Relaxed structures from a DFT study of interstitial H near the interface of amorphous Al2O3 on amorphous In3GaZn2O8

They can include metastable forms and reference structures, such as a clean host or a free molecule. Learned potentials proposed many of the starting structures, and made any amorphous part.

A periodic cell (Al52Ga10HIn30O158Zn20, charge +1), relaxed in r2SCAN:
271
Lattice="11 0 0 0 11 0 0 0 26.1985" pbc="T T T"
O 0.335 10.072 0.214
O 7.54 9.479 0.253
In 8.237 3.522 0.413
O 5.537 7.162 0.622
In 2.557 3.746 0.651
Zn 6.936 0.243 0.815
Zn 3.6 0.338 0.781
O 9.226 5.187 1.014
Ga 5.73 5.275 1.055
In 3.464 7.453 1.11
In 9.395 9.109 1.09
O 5.98 3.197 1.159
O 1.314 7.735 1.166
O 3.854 5.216 1.427
In 0.092 6.029 1.428
Zn 0.049 2.423 1.63
O 9.181 2.238 1.718
O 3.275 9.671 1.743
O 3.297 2.035 1.92
Zn 1.34 9.717 1.963
O 1.04 3.979 2.276
O 5.851 0.113 2.436
O 9.448 7.493 2.42
O 0.865 0.791 2.565
O 8.857 10.52 2.582
Zn 8.459 5.732 2.721
In 5.338 2.123 2.799
O 6.526 5.634 2.764
O 3.938 7.258 3.174
Zn 4.124 5.182 3.426
Ga 10.332 0.096 3.512
Ga 2.342 1.537 3.474
Zn 8.873 2.729 3.541
O 0.574 6.51 3.628
O 0.249 9.441 3.642
In 4.287 9.451 3.574
O 7.167 1.966 3.949
O 9.442 4.507 4.019
Ga 10.2 7.737 4.129
In 7.266 10.695 4.147
O 4.708 3.518 4.219
O 6.156 8.918 4.216
O 3.537 0.359 4.284
In 0.649 4.433 4.322
Zn 2.317 7.118 4.299
O 10.055 1.504 4.617
In 6.415 6.884 4.581
O 2.659 5.286 4.839
O 1.772 2.572 4.891
O 8.544 7.125 5.025
O 2.959 8.707 5.237
Zn 1.194 9.489 5.374
In 6.318 2.868 5.638
O 8.84 10.158 5.581
O 6.851 4.985 5.691
O 10.855 8.099 5.914
O 6.333 0.482 5.981
Zn 4.3 0.495 6.05
In 8.96 4.999 6.061
In 3.151 3.87 6.185
O 0.107 4.826 6.32
O 5.179 6.936 6.299
In 9.162 1.039 6.471
Zn 1.178 1.576 6.515
O 4.518 2.364 6.628
O 8.148 2.946 6.755
In 8.879 8.405 6.848
O 1.238 10.645 6.868
Zn 0.395 6.557 7.062
In 3.888 8.25 7.136
Zn 5.868 5.465 7.327
O 10.633 1.895 7.57
O 4.292 10.3 7.631
O 2.124 2.828 7.737
O 9.371 6.429 7.667
O 1.793 7.743 7.884
O 7.173 8.744 8.006
In 6.427 10.755 7.991
O 4.181 4.706 8.092
Ga 0.95 9.46 8.213
O 8.352 0.543 8.377
In 3.992 2.545 8.713
O 10.193 9.16 8.801
O 5.942 1.7 8.907
In 7.786 2.758 8.85
O 6.849 4.802 8.925
In 0.397 2.99 9.106
Zn 8.654 5.583 9.252
O 4.365 8.029 9.269
O 9.467 3.835 9.727
Zn 2.296 7.46 9.814
O 1.818 9.647 9.848
In 6.565 8.171 9.921
In 3.946 10.116 9.858
In 9.298 0.051 10.134
O 3.252 1.099 10.071
In 4.86 5.175 10.056
O 6.06 10.218 10.216
Ga 10.18 8.025 10.325
O 10.861 1.338 10.446
O 1.867 3.664 10.409
O 8.516 7.194 10.409
O 0.541 6.862 10.626
Zn 1.487 0.402 10.698
O 4.67 3.231 10.737
Zn 5.976 1.593 10.906
O 7.965 1.642 10.863
O 3.215 6.258 11.062
O 6.029 6.488 11.156
O 9.863 9.496 11.505
Ga 3.057 2.659 11.574
In 9.23 2.932 11.836
In 1.451 5.229 11.828
O 3.731 9.543 11.999
Zn 7.872 6.387 12.122
In 4.476 7.471 12.265
O 2.125 1.195 12.409
O 10.953 3.776 12.485
O 8.015 4.542 12.594
O 5.289 1.235 12.681
O 6.233 8.567 12.654
Zn 5.547 10.355 12.757
O 2.883 3.984 12.877
O 9.966 1.355 13.317
Ga 9.88 8.946 13.269
Ga 0.761 1.632 13.493
O 8.677 7.572 13.508
In 2.461 9.473 13.605
O 0.62 8.437 13.728
O 0.826 5.704 13.92
O 3.397 7.534 13.984
Ga 5.873 2.079 14.181
O 5.681 3.927 14.202
Al 10.95 4.234 14.181
Al 7.527 4.234 14.266
Zn 3.84 4.482 14.365
O 7.681 2.435 14.459
In 7.066 8.462 14.567
O 1.121 10.969 14.636
H 0.233 10.531 14.659
O 6.391 10.451 14.653
O 0.92 2.898 14.791
O 9.593 9.97 14.836
Al 0.737 7.103 14.906
O 9.427 4.503 15.024
In 9.107 1.128 15.246
O 7.267 5.732 15.331
O 3.048 9.429 15.643
O 10.205 7.257 15.842
Al 3.627 7.64 15.828
O 5.238 1.579 15.906
O 4.039 5.774 15.889
Al 8.958 5.98 15.946
O 5.594 7.692 15.937
O 1.91 6.89 16.169
Al 6.143 0.069 16.267
O 3.001 3.539 16.303
Al 9.774 8.953 16.325
Al 5.757 5.86 16.386
Al 1.865 10.505 16.381
Al 1.228 2.654 16.553
O 8.072 8.493 16.584
O 10.384 2.067 16.723
Al 2.364 5.208 16.695
O 7.819 0.404 16.795
O 2.088 1.151 16.863
Al 4.535 2.872 16.954
O 0.625 4.349 17.024
O 0.304 9.709 16.962
O 5.734 4.189 17.204
Al 9.772 3.602 17.404
O 5.482 9.858 17.372
O 8.868 5.176 17.52
Al 6.539 8.296 17.481
O 8.033 2.893 17.829
O 3.813 7.779 17.837
O 6.604 6.435 17.951
Al 7.254 4.463 18.114
O 2.593 10.257 18.192
Al 7.902 1.238 18.355
O 2.525 5.335 18.445
Al 4.1 9.413 18.364
O 4.206 2.047 18.456
Al 2.542 1.159 18.724
Al 0.815 9.635 18.714
O 1.416 2.604 18.758
Al 2.695 6.989 18.959
Al 1.087 4.407 19.094
O 6.456 0.62 19.169
O 10.191 3.522 19.19
O 1.311 8.021 19.184
O 6.806 8.579 19.235
O 10.131 9.123 19.288
O 9.319 0.902 19.369
O 0.801 0.243 19.547
Al 10.873 1.874 19.528
O 0.012 5.786 19.452
Al 7.185 6.841 19.69
O 7.48 4.774 19.863
Al 10.635 7.465 19.929
Al 5.068 1.576 19.977
Al 9.409 5.069 19.97
O 8.895 6.843 20.039
O 4.509 9.389 20.143
Al 6.357 10.023 20.304
Al 9.447 10.381 20.283
O 3.336 0.911 20.399
O 3.413 6.811 20.552
O 1.817 4.335 20.893
O 5.907 6.425 20.867
O 5.902 2.866 20.97
O 7.944 10.244 21.087
O 0.429 1.936 21.261
Al 6.109 4.67 21.325
Al 4.801 7.793 21.316
O 5.543 0.398 21.391
Al 0.936 0.225 21.482
O 2.053 9.851 21.54
Al 3.771 10.515 21.494
O 9.812 4.663 21.642
Al 2.918 5.524 21.644
O 0.114 7.462 21.641
O 10.393 10.437 21.744
O 6.141 8.818 21.967
Al 1.349 3.126 22.095
O 4.337 4.601 22.202
Al 6.486 1.706 22.316
Al 1.671 8.184 22.4
Al 0.08 5.784 22.543
O 3.594 8.301 22.592
O 8.149 2.307 22.697
Al 7.522 9.598 22.675
O 7.155 4.876 22.831
O 1.859 6.328 22.803
O 2.742 2.44 23.004
Al 8.79 4.11 22.985
O 0.614 4.071 23.341
O 3.954 10.937 23.302
O 0.998 0.451 23.43
Al 10.415 10.014 23.441
Al 4.118 3.429 23.519
O 8.945 8.915 23.482
O 6.993 0.101 23.575
O 5.561 2.413 23.692
O 9.784 5.9 23.784
Al 2.629 0.89 23.891
O 0.716 8.832 23.869
O 4.962 6.441 24.072
Al 6.511 5.771 24.242
Al 4.1 7.91 24.222
Al 8.527 1.525 24.273
Al 9.202 7.392 24.434
Al 5.379 10.807 24.362
O 9.811 0.335 24.576
O 9.317 3.367 24.609
O 5.344 9.102 24.826
O 7.507 7.125 24.852
Al 0.046 3.861 24.976
O 3.979 3.398 25.303
Al 0.51 0.613 25.374
O 2.775 8.042 25.355
O 2.327 0.625 25.566
Al 5.66 2.596 25.597
O 6.557 4.608 25.578
Al 0.983 8.414 25.633
O 7.436 1.792 25.661
O 5.162 0.773 25.839
O 10.227 7.777 25.809
Al 6.507 8.22 25.841
O 0.438 2.34 25.867
O 0.999 4.963 25.976

A periodic cell (Al52Ga10HIn30O158Zn20, charge -1), relaxed in r2SCAN:
271
Lattice="11 0 0 0 11 0 0 0 26.1985" pbc="T T T"
O 7.537 9.472 0.239
O 0.327 10.065 0.202
In 8.234 3.521 0.389
In 2.547 3.738 0.643
O 5.54 7.164 0.631
Zn 6.942 0.238 0.81
Zn 3.593 0.332 0.77
O 9.216 5.181 1.013
Ga 5.724 5.27 1.048
O 5.964 3.187 1.147
In 3.459 7.45 1.098
In 9.393 9.106 1.071
O 1.307 7.73 1.151
O 3.846 5.214 1.414
In 0.081 6.026 1.411
Zn 0.037 2.4 1.625
O 9.167 2.237 1.7
O 3.265 9.668 1.734
O 3.282 2.027 1.909
Zn 1.329 9.717 1.956
O 1.031 3.96 2.262
O 5.848 0.103 2.421
O 9.442 7.489 2.396
O 0.854 0.778 2.569
O 8.848 10.518 2.559
Zn 8.454 5.723 2.725
In 5.324 2.111 2.789
O 6.52 5.629 2.752
O 3.921 7.256 3.16
Zn 4.12 5.183 3.423
Ga 10.31 0.074 3.525
Ga 2.332 1.534 3.473
Zn 8.857 2.725 3.526
O 0.564 6.497 3.598
O 0.24 9.428 3.628
In 4.272 9.445 3.569
O 7.151 1.966 3.931
O 9.436 4.497 4.014
Ga 10.191 7.723 4.108
In 7.258 10.696 4.143
O 4.709 3.519 4.193
O 6.143 8.916 4.211
O 3.555 0.37 4.263
In 0.644 4.421 4.309
Zn 2.3 7.109 4.291
O 10.036 1.507 4.593
In 6.414 6.878 4.577
O 2.648 5.274 4.818
O 1.766 2.569 4.887
O 8.539 7.123 4.992
O 2.922 8.716 5.207
Zn 1.162 9.488 5.388
O 8.867 10.165 5.534
In 6.302 2.876 5.625
O 6.856 4.993 5.676
O 10.843 8.083 5.884
Zn 4.314 0.492 6.041
O 6.351 0.487 5.974
In 8.961 4.972 6.071
In 3.126 3.895 6.218
O 5.097 6.874 6.226
O 0.117 4.85 6.295
In 9.162 1.043 6.469
Zn 1.164 1.596 6.534
O 4.502 2.366 6.603
O 8.116 2.945 6.737
In 8.887 8.405 6.828
O 1.126 10.664 6.87
Zn 0.38 6.565 7.076
In 3.877 8.239 7.101
Zn 5.857 5.472 7.316
O 10.587 2.074 7.47
O 9.363 6.418 7.648
O 4.307 10.269 7.57
O 2.116 2.825 7.749
O 1.769 7.764 7.856
O 7.139 8.685 7.9
In 6.437 10.727 7.983
O 4.159 4.698 8.057
Ga 0.921 9.477 8.235
O 8.366 0.519 8.357
In 3.992 2.501 8.702
In 7.793 2.783 8.847
O 10.159 9.149 8.782
O 5.962 1.705 8.901
O 6.827 4.821 8.895
In 0.359 3.033 9.107
O 4.386 7.984 9.181
Zn 8.636 5.599 9.258
O 9.442 3.871 9.725
Zn 2.225 7.52 9.812
In 6.538 8.087 9.835
O 3.285 0.975 9.911
O 1.815 9.608 9.853
In 3.983 10.038 9.88
In 4.725 5.205 10.04
O 6.117 10.134 10.127
In 9.274 0.086 10.167
O 10.904 1.295 10.294
O 1.775 3.833 10.38
O 8.466 7.202 10.403
Ga 10.104 8.076 10.35
Zn 1.554 0.449 10.637
O 0.462 6.914 10.604
O 4.555 3.235 10.711
O 8 1.703 10.819
Zn 5.96 1.583 10.867
O 3.15 6.361 11.03
O 5.975 6.449 11.119
O 9.829 9.533 11.526
Ga 2.919 2.91 11.608
In 9.178 2.975 11.923
In 1.324 5.394 11.87
O 3.786 9.504 12.01
Zn 7.817 6.443 12.171
O 2.077 1.398 12.267
In 4.474 7.402 12.339
O 10.837 3.964 12.488
O 5.627 1.119 12.623
O 8.014 4.602 12.691
O 6.264 8.443 12.709
O 2.871 4.293 12.804
Zn 5.631 10.268 12.812
O 10.015 1.422 13.316
Ga 9.924 8.999 13.32
O 8.74 7.576 13.503
Ga 0.844 1.48 13.602
O 0.632 8.428 13.75
In 2.501 9.477 13.65
O 0.79 5.724 14.014
O 3.371 7.544 14.024
H 3.921 2.256 14.108
Ga 5.606 2.143 14.18
Al 10.95 4.227 14.219
O 5.668 4.067 14.268
Al 7.442 4.212 14.315
O 7.585 2.424 14.456
Zn 3.713 4.093 14.452
O 1.364 10.986 14.545
In 7.141 8.428 14.618
O 6.332 10.341 14.719
O 0.993 2.911 14.756
O 9.401 9.951 14.837
Al 0.734 7.135 14.972
In 9.061 1.122 15.194
O 9.526 4.428 15.275
O 7.331 5.706 15.412
O 3.052 9.383 15.749
O 4.004 5.76 15.938
O 10.2 7.291 15.897
Al 3.621 7.614 15.866
Al 8.988 5.993 16.049
O 5.6 7.645 15.951
O 5.348 1.57 16.055
O 1.894 6.896 16.244
Al 1.809 10.539 16.249
Al 6.175 0.037 16.297
Al 9.737 9 16.332
O 3.015 3.51 16.365
Al 5.73 5.81 16.36
Al 1.232 2.638 16.533
O 10.398 2.056 16.679
Al 2.4 5.21 16.718
O 8.068 8.439 16.656
O 7.864 0.354 16.816
O 2.059 1.134 16.899
O 0.281 9.746 16.937
Al 4.559 2.835 17.014
O 0.669 4.329 17.055
Al 9.769 3.623 17.285
O 5.716 4.178 17.252
O 5.5 9.836 17.417
Al 6.504 8.249 17.499
O 8.894 5.214 17.645
O 8.032 2.912 17.774
O 3.837 7.763 17.885
O 6.586 6.402 17.981
Al 7.245 4.476 18.122
Al 7.901 1.262 18.328
Al 4.074 9.416 18.344
O 2.582 10.271 18.264
O 4.17 2.043 18.515
O 2.536 5.322 18.478
Al 2.522 1.138 18.736
Al 0.82 9.642 18.671
O 1.417 2.585 18.81
Al 2.68 6.985 18.959
O 10.187 3.518 19.137
Al 1.072 4.391 19.055
O 6.456 0.646 19.177
O 1.299 8.026 19.177
O 6.793 8.557 19.26
O 10.121 9.123 19.266
O 9.295 0.924 19.376
Al 10.854 1.887 19.517
O 0.027 5.787 19.454
O 0.751 0.23 19.559
Al 7.18 6.829 19.696
O 7.458 4.749 19.885
Al 9.409 5.059 19.894
Al 10.627 7.467 19.907
Al 5.046 1.569 19.998
O 8.891 6.832 20.04
O 4.51 9.394 20.151
Al 6.355 10.033 20.27
Al 9.45 10.389 20.256
O 3.3 0.909 20.453
O 3.396 6.821 20.564
O 1.803 4.337 20.904
O 5.899 6.423 20.884
O 5.875 2.863 20.988
O 7.942 10.233 21.068
O 0.4 1.928 21.271
Al 6.112 4.667 21.312
Al 4.798 7.802 21.297
Al 0.926 0.217 21.446
O 5.542 0.392 21.398
Al 3.757 10.496 21.494
O 9.8 4.655 21.6
Al 2.907 5.521 21.639
O 0.106 7.461 21.627
O 2.037 9.839 21.554
O 10.38 10.434 21.737
O 6.131 8.809 21.998
Al 1.337 3.117 22.081
O 4.326 4.604 22.215
Al 6.476 1.707 22.305
Al 1.661 8.171 22.385
Al 0.067 5.772 22.494
O 3.59 8.297 22.591
O 8.139 2.3 22.687
Al 7.525 9.594 22.653
O 7.148 4.865 22.831
O 1.844 6.323 22.801
O 2.724 2.433 23.013
Al 8.792 4.109 22.956
O 0.592 4.059 23.327
O 3.947 10.926 23.306
O 0.98 0.433 23.441
Al 10.418 10.014 23.427
Al 4.107 3.418 23.512
O 8.944 8.914 23.474
O 7.003 0.097 23.577
O 5.551 2.4 23.693
O 9.774 5.895 23.75
Al 2.616 0.875 23.882
O 0.707 8.819 23.863
O 4.956 6.437 24.107
Al 6.507 5.764 24.234
Al 4.097 7.91 24.214
Al 8.501 1.5 24.254
Al 9.202 7.386 24.408
Al 5.38 10.8 24.351
O 9.795 0.326 24.573
O 9.304 3.368 24.596
O 7.508 7.117 24.843
O 5.334 9.1 24.832
Al 0.034 3.851 24.96
O 3.972 3.392 25.299
O 2.771 8.043 25.348
Al 0.498 0.608 25.357
O 2.318 0.625 25.561
Al 5.648 2.583 25.593
O 6.556 4.609 25.578
Al 0.977 8.406 25.619
O 7.426 1.784 25.653
O 5.156 0.762 25.832
O 10.222 7.762 25.793
Al 6.504 8.21 25.83
O 0.423 2.332 25.859
O 0.986 4.953 25.964

A periodic cell (Al52Ga10HIn30O158Zn20, charge -1), relaxed in r2SCAN:
271
Lattice="11 0 0 0 11 0 0 0 26.1985" pbc="T T T"
O 0.352 10.062 0.208
O 7.552 9.467 0.251
In 8.246 3.514 0.404
O 5.548 7.155 0.636
In 2.561 3.729 0.656
Zn 6.975 0.237 0.836
Zn 3.629 0.326 0.795
O 9.238 5.175 1.012
Ga 5.735 5.261 1.056
In 3.472 7.444 1.112
In 9.405 9.098 1.098
O 5.982 3.183 1.156
O 1.322 7.721 1.162
O 3.859 5.207 1.423
In 0.102 6.015 1.437
Zn 0.047 2.403 1.643
O 9.178 2.238 1.719
O 3.283 9.66 1.748
O 3.298 2.027 1.921
Zn 1.348 9.723 1.957
O 1.043 3.962 2.276
O 5.851 0.115 2.422
O 9.447 7.475 2.412
O 0.863 0.776 2.575
O 8.847 10.531 2.554
Zn 8.467 5.713 2.725
In 5.34 2.119 2.804
O 6.537 5.62 2.755
O 3.931 7.247 3.17
Zn 4.132 5.182 3.432
Ga 10.312 0.077 3.526
Ga 2.34 1.533 3.479
Zn 8.867 2.729 3.546
O 0.577 6.496 3.613
O 0.225 9.419 3.599
In 4.282 9.435 3.59
O 7.164 1.963 3.948
O 9.453 4.501 4.024
Ga 10.194 7.713 4.127
O 4.726 3.524 4.204
O 6.17 8.903 4.165
In 7.26 10.695 4.151
O 3.541 0.354 4.274
In 0.659 4.423 4.328
Zn 2.315 7.104 4.309
O 10.053 1.51 4.598
In 6.428 6.877 4.579
O 2.663 5.273 4.829
O 1.782 2.581 4.885
O 8.548 7.125 5.011
O 2.943 8.707 5.222
Zn 1.185 9.479 5.325
O 8.863 10.164 5.535
In 6.313 2.871 5.642
O 6.87 4.993 5.684
O 10.861 8.084 5.893
O 6.316 0.461 5.961
Zn 4.287 0.491 6.057
In 8.978 4.976 6.081
In 3.148 3.9 6.229
O 5.12 6.91 6.23
O 0.137 4.854 6.315
In 9.203 1.031 6.477
Zn 1.177 1.605 6.518
O 4.512 2.363 6.609
O 8.134 2.938 6.739
In 8.891 8.408 6.847
O 1.02 10.681 6.761
Zn 0.421 6.569 7.105
In 3.85 8.209 7.155
Zn 5.864 5.496 7.309
O 10.611 2.068 7.49
O 9.381 6.42 7.65
O 4.264 10.278 7.6
O 2.143 2.804 7.749
O 1.781 7.776 7.897
O 7.156 8.715 7.945
O 4.185 4.708 8.049
In 6.425 10.74 7.973
Ga 0.883 9.462 8.116
O 8.372 0.521 8.347
In 4.023 2.549 8.72
In 7.792 2.775 8.847
O 10.141 9.136 8.75
O 5.973 1.709 8.876
O 6.829 4.849 8.908
In 0.389 3.047 9.099
Zn 8.638 5.612 9.247
O 4.429 7.972 9.2
O 9.447 3.873 9.692
O 1.753 9.819 9.668
In 6.545 8.171 9.894
In 3.941 10.087 9.854
In 4.837 5.235 10.041
In 9.291 0.067 10.14
O 3.342 1.089 10.075
Zn 2.297 7.748 10.102
O 6.063 10.223 10.122
Ga 10.159 8.06 10.324
O 10.838 1.384 10.37
O 1.864 3.711 10.385
O 8.503 7.215 10.391
Zn 1.5 0.489 10.634
O 4.672 3.271 10.699
O 0.546 6.949 10.652
O 7.983 1.662 10.823
Zn 5.984 1.518 10.88
O 3.223 6.233 11.041
O 6.038 6.533 11.197
O 9.875 9.53 11.496
Ga 3.056 2.733 11.566
O 3.249 9.046 11.618
In 9.255 2.933 11.831
In 1.461 5.287 11.819
Zn 7.892 6.358 12.111
O 2.068 1.312 12.304
In 4.444 7.432 12.328
O 10.849 4.024 12.4
O 7.981 4.517 12.596
O 5.435 1.31 12.683
O 6.026 8.725 12.764
O 2.919 4.048 12.862
Zn 5.29 10.447 13.185
O 9.988 1.412 13.287
Ga 9.94 8.977 13.284
O 8.648 7.624 13.423
Ga 0.812 1.436 13.594
In 2.502 9.507 13.615
O 0.638 8.401 13.719
H 3.806 10.773 13.755
O 0.936 5.675 13.993
Al 10.966 4.247 14.125
O 3.372 7.533 14.057
Ga 5.933 2.121 14.219
O 5.712 3.963 14.272
Al 7.578 4.252 14.296
Zn 3.861 4.52 14.359
O 7.731 2.465 14.544
In 7.112 8.524 14.557
O 1.203 10.95 14.592
O 0.918 2.894 14.722
O 9.411 9.917 14.814
O 6.518 10.524 14.754
Al 0.794 7.108 14.923
O 9.464 4.546 15.013
In 9.133 1.054 15.21
O 7.302 5.738 15.366
O 10.224 7.273 15.822
O 2.945 9.332 15.833
O 5.284 1.598 15.945
O 4.043 5.762 15.925
Al 3.598 7.634 15.885
Al 8.991 5.998 15.969
O 5.607 7.694 15.951
Al 1.736 10.531 16.245
O 3.002 3.509 16.296
O 1.895 6.843 16.254
Al 9.758 8.964 16.299
Al 6.194 0.104 16.354
Al 5.771 5.863 16.382
Al 1.214 2.631 16.467
O 8.083 8.444 16.623
O 10.381 2.067 16.684
Al 2.377 5.172 16.714
O 7.879 0.396 16.863
O 2.027 1.133 16.906
Al 4.546 2.88 16.961
O 0.237 9.746 16.988
O 0.651 4.288 17.077
O 5.738 4.194 17.231
Al 9.785 3.578 17.413
O 5.487 9.866 17.402
O 8.905 5.171 17.54
Al 6.531 8.287 17.483
O 8.041 2.907 17.857
O 3.853 7.75 17.894
O 6.622 6.417 17.971
Al 7.266 4.483 18.117
Al 4.058 9.42 18.332
O 2.572 10.291 18.32
Al 7.927 1.258 18.39
O 4.205 2.046 18.462
O 2.549 5.297 18.473
Al 2.547 1.152 18.728
Al 0.822 9.642 18.712
O 1.432 2.571 18.887
Al 2.69 6.967 18.958
Al 1.098 4.374 19.096
O 6.459 0.637 19.178
O 10.196 3.506 19.21
O 1.312 8.011 19.177
O 6.814 8.571 19.245
O 10.139 9.107 19.326
O 9.311 0.931 19.435
O 0.033 5.768 19.466
O 0.726 0.209 19.633
Al 10.882 1.872 19.596
Al 7.2 6.843 19.693
O 7.488 4.768 19.881
Al 10.652 7.455 19.928
Al 5.064 1.581 19.98
Al 9.424 5.057 19.97
O 8.91 6.827 20.054
O 4.521 9.396 20.149
Al 6.365 10.027 20.284
Al 9.483 10.385 20.298
O 3.344 0.931 20.433
O 3.404 6.811 20.566
O 1.817 4.342 20.933
O 5.912 6.429 20.871
O 5.901 2.872 20.976
O 7.956 10.228 21.078
O 0.411 1.924 21.34
Al 6.125 4.675 21.317
Al 4.802 7.807 21.293
O 5.561 0.4 21.401
Al 0.924 0.207 21.517
Al 3.777 10.521 21.488
O 0.137 7.443 21.645
O 2.063 9.85 21.58
O 9.822 4.652 21.652
Al 2.926 5.527 21.663
O 10.379 10.425 21.799
O 6.144 8.81 21.988
Al 1.365 3.119 22.116
O 4.348 4.602 22.218
Al 6.488 1.713 22.306
Al 1.684 8.172 22.409
Al 0.098 5.769 22.546
O 3.607 8.28 22.6
O 8.152 2.296 22.7
Al 7.536 9.586 22.662
O 7.165 4.869 22.835
O 1.873 6.323 22.836
O 2.755 2.428 23.027
Al 8.799 4.093 22.987
O 3.972 10.925 23.31
O 0.628 4.065 23.361
O 1.012 0.43 23.478
Al 4.131 3.424 23.526
O 8.941 8.894 23.498
Al 10.411 9.986 23.479
O 7.023 0.089 23.588
O 5.574 2.406 23.696
O 9.802 5.891 23.793
Al 2.65 0.875 23.91
O 0.719 8.807 23.88
O 4.965 6.42 24.114
Al 6.518 5.756 24.248
Al 4.113 7.897 24.224
Al 8.509 1.481 24.267
Al 9.209 7.374 24.444
Al 5.401 10.79 24.363
O 9.81 0.318 24.598
O 9.322 3.359 24.611
O 5.356 9.087 24.832
O 7.516 7.103 24.866
Al 0.047 3.854 24.986
O 3.992 3.389 25.31
Al 0.526 0.608 25.375
O 2.789 8.043 25.359
O 2.348 0.634 25.589
Al 5.667 2.576 25.603
O 6.571 4.595 25.582
Al 0.994 8.401 25.639
O 7.443 1.777 25.666
O 5.174 0.758 25.834
O 10.232 7.771 25.815
Al 6.517 8.206 25.848
O 0.44 2.332 25.877
O 1.007 4.954 25.983
